Relaxed structures from a DFT study of these cases:
- bulk polar (Pca21) Hf0.5Zr0.5O2; ordered alloy, at +1% biaxial strain in its (001) plane
- bulk bcc Mo; stress-free
- a shorted capacitor of polar (Pca21) Hf0.5Zr0.5O2 (001) between Mo(110) electrodes; 8 cation planes thick, ordered alloy, at +1% biaxial strain, bcc Mo strained to fit the film, abrupt single-domain model

They can include metastable forms, forms that only their symmetry keeps from distorting, and reference structures, such as a clean host or a free molecule. Many lattices were held, and may come from another functional. Learned potentials proposed many of the starting structures, and made any amorphous part.

The film's bulk crystal (Hf0.5Zr0.5O2), relaxed in r2SCAN+rVV10 with the lattice of its (001) plane held:
{"group": "P2_1", "cell": {"a": 5.085, "b": 5.026, "c": 5.298, "beta": 90.02}, "sites": [["Hf", "2a", 0.2677, 0.5033, 0.968], ["O", "2a", 0.0667, 0.8616, 0.8678], ["O", "2a", 0.0731, 0.3667, 0.6332], ["O", "2a", 0.462, 0.753, 0.2284], ["O", "2a", 0.4639, 0.2533, 0.2673], ["Zr", "2a", 0.2654, 0.002, 0.5312]]}

A periodic stack of film and electrode (24 Hf, 55 Mo, 96 O and 24 Zr atoms), relaxed in r2SCAN+rVV10 with its third lattice vector free:
199
Lattice="5.2978 0 0 0.0046 15.2563 0 1.531 3.1097 31.3272" pbc="T T T"
Hf 5.185 5.061 0.038
O 0.828 1.593 0.582
O 3.457 6.06 0.626
O 3.454 11.154 0.655
O 0.799 11.742 0.733
O 3.537 0.988 0.779
O 0.854 6.665 0.8
O 1.466 3.995 1.052
O 4.084 8.686 1.13
O 1.417 9.166 1.147
O 4.128 3.65 1.18
O 4.089 13.764 1.166
O 1.419 14.249 1.168
Hf 0.192 2.586 2.382
Zr 2.798 5.06 2.409
Zr 2.822 10.154 2.414
Hf 0.19 12.813 2.436
Hf 0.181 7.761 2.45
Zr 2.845 15.167 2.471
O 1.958 1.636 3.12
O 4.584 6.066 3.148
O 4.621 0.961 3.211
O 1.939 6.736 3.193
O 4.607 11.147 3.189
O 1.957 11.83 3.183
O 1.177 4.002 3.612
O 3.846 3.686 3.665
O 3.879 8.768 3.676
O 1.217 9.122 3.691
O 3.906 13.821 3.713
O 1.23 14.188 3.711
Zr 2.506 2.636 4.926
Hf 5.139 5.019 4.912
Zr 2.501 7.738 4.961
Hf 5.145 10.113 4.956
Zr 2.501 12.813 4.984
Hf 5.154 15.181 4.977
O 3.384 6.021 5.642
O 3.372 0.922 5.655
O 0.724 1.625 5.664
O 0.716 6.716 5.669
O 3.384 11.108 5.681
O 0.729 11.796 5.711
O 4.114 3.645 6.18
O 1.442 4.021 6.154
O 4.111 8.74 6.21
O 1.439 9.111 6.215
O 4.109 13.812 6.239
O 1.438 14.188 6.239
Hf 5.482 2.647 7.438
Zr 2.829 5.031 7.44
Hf 5.486 7.738 7.455
Zr 2.83 10.125 7.482
Hf 5.492 12.829 7.494
Zr 2.845 15.202 7.487
O 1.965 1.67 8.13
O 1.962 6.755 8.149
O 4.622 0.947 8.181
O 4.613 6.043 8.161
O 4.616 11.137 8.214
O 1.957 11.831 8.211
O 3.893 3.652 8.694
O 1.223 4.03 8.677
O 3.897 8.75 8.73
O 1.225 9.113 8.735
O 3.907 13.822 8.76
O 1.234 14.2 8.77
Hf 5.146 5.01 9.937
Zr 2.499 2.626 9.955
Zr 2.503 7.735 9.973
Hf 5.159 10.114 9.987
Zr 2.498 12.844 10.027
Hf 5.133 15.185 10.01
O 0.689 1.658 10.625
O 3.366 6.001 10.613
O 3.345 16.148 10.645
O 0.71 6.719 10.685
O 3.388 11.112 10.699
O 0.739 11.794 10.769
O 4.1 3.643 11.206
O 1.418 4.021 11.179
O 4.121 8.744 11.247
O 1.448 9.108 11.253
O 4.094 13.8 11.297
O 1.426 14.206 11.305
Hf 5.484 2.622 12.449
Zr 2.811 5.016 12.413
Hf 5.503 7.733 12.472
Zr 2.837 10.16 12.486
Hf 5.51 12.857 12.544
Zr 2.864 15.233 12.559
O 2.005 1.746 13.031
O 4.582 6.042 13.149
O 2.001 6.774 13.118
O 4.687 16.127 13.083
O 4.632 11.136 13.269
O 1.992 11.866 13.268
O 3.865 3.647 13.712
O 1.225 4.056 13.692
O 3.922 8.747 13.759
O 1.267 9.143 13.781
O 3.969 13.791 13.852
O 1.255 14.238 13.857
Hf 5.075 4.955 14.896
Zr 2.415 2.663 14.993
Zr 2.479 7.725 14.976
Hf 5.128 10.055 14.989
Zr 2.478 12.957 15.102
Hf 5.089 15.226 15.084
O 3.204 16.083 15.339
O 5.859 1.797 15.386
O 0.76 6.668 15.461
O 1.056 11.51 15.823
O 3.58 6.239 15.872
O 3.744 11.426 15.913
O 3.955 3.685 16.225
O 1.249 4.193 16.22
O 3.933 8.842 16.276
O 1.264 8.932 16.366
O 3.931 13.907 16.436
O 1.231 14.14 16.421
Hf 5.202 7.405 17.192
Zr 2.581 10.216 17.348
Hf 5.209 12.54 17.323
Hf 5.441 2.729 17.368
O 2.119 2.158 17.534
Zr 2.742 4.928 17.536
Zr 2.777 15.45 17.498
O 4.717 16.154 17.671
O 1.655 6.669 18.136
O 4.506 5.765 18.235
O 1.787 11.928 18.192
O 4.422 10.806 18.32
Mo 2.135 2.636 19.747
Mo 4.452 4.069 19.844
Mo 1.351 8.155 19.825
Mo 3.731 9.488 19.928
Mo 6.038 10.94 19.866
Mo 3.022 12.57 19.857
Mo 4.952 16.476 19.888
Mo 1.562 5.435 20.013
Mo 4.151 6.921 20.009
Mo 5.368 13.832 20.055
Mo 2.525 15.074 20.151
Mo 5.974 3.333 21.985
Mo 3.084 4.728 21.991
Mo 2.188 10.287 21.998
Mo 4.565 11.652 22.032
Mo 3.558 17.262 22.004
Mo 5.5 6.148 22.059
Mo 2.601 7.519 22.066
Mo 5.074 8.929 22.056
Mo 1.649 12.982 22.055
Mo 4.073 14.435 22.124
Mo 1.119 15.885 22.102
Mo 2.121 2.695 24.194
Mo 4.525 4.049 24.204
Mo 1.636 5.405 24.227
Mo 4.068 6.807 24.209
Mo 1.19 8.213 24.215
Mo 3.578 9.589 24.217
Mo 5.984 10.966 24.24
Mo 3.105 12.34 24.217
Mo 5.514 13.733 24.232
Mo 2.594 15.14 24.214
Mo 4.998 16.558 24.196
Mo 4.045 14.423 26.347
Mo 3.576 17.208 26.346
Mo 5.952 3.356 26.391
Mo 3.082 4.76 26.401
Mo 5.492 6.08 26.41
Mo 2.586 7.468 26.364
Mo 4.993 8.86 26.391
Mo 2.146 10.32 26.439
Mo 4.533 11.666 26.42
Mo 1.632 13.041 26.435
Mo 6.486 15.832 26.354
Mo 3.679 9.524 28.407
Mo 4.981 16.407 28.364
Mo 2.239 17.959 28.372
Mo 6.508 8.194 28.451
Mo 5.446 13.84 28.469
Mo 4.579 3.93 28.609
Mo 1.49 5.271 28.636
Mo 3.991 6.692 28.557
Mo 5.943 10.85 28.627
Mo 3.081 12.555 28.581
Mo 2.519 15.118 28.58
O 2.884 8.159 29.807
O 5.728 6.872 29.935
O 4.965 12.384 29.947
O 2.185 11.558 30.15
O 2.271 16.717 30.079
O 4.898 17.573 30.115
Zr 4.008 10.85 31.245
Zr 3.995 15.953 31.249
Hf 6.653 18.251 31.228
Zr 4.154 5.663 31.3
Hf 6.665 13.219 31.271
